Relaxed structures from a DFT study of the gas-phase insertion AlCl3 + SiF2 → Al(SiClF2)Cl2

They can include metastable forms and fragments. Learned potentials proposed many of the starting structures.

A free molecule (2 F and 1 Si atoms, singlet), relaxed in ωB97X-D3(BJ):
3
pbc="F F F"
F -1.066 -0.555 0.446
Si 0.398 0.097 0.548
F 0.668 0.458 -0.994

A free molecule (1 Al, 3 Cl, 2 F and 1 Si atoms, singlet), relaxed in ωB97X-D3(BJ):
7
pbc="F F F"
Al 0.771 -1.121 0.018
Cl 2.492 -1.137 1.176
Cl 0.153 -2.85 -0.947
F 0.361 2.205 -0.198
Si -0.547 0.901 -0.13
F -1.476 0.929 -1.42
Cl -1.753 1.072 1.502

The reactants' complex (1 Al, 3 Cl, 2 F and 1 Si atoms, singlet), relaxed in ωB97X-D3(BJ):
7
pbc="F F F"
Al -0.837 0.268 0.524
Cl -1.148 0.653 2.541
Cl -2.421 -0.128 -0.754
Cl 0.67 1.621 -0.359
F 0.394 -1.059 0.387
Si 1.936 -0.489 -0.438
F 1.405 -0.866 -1.901
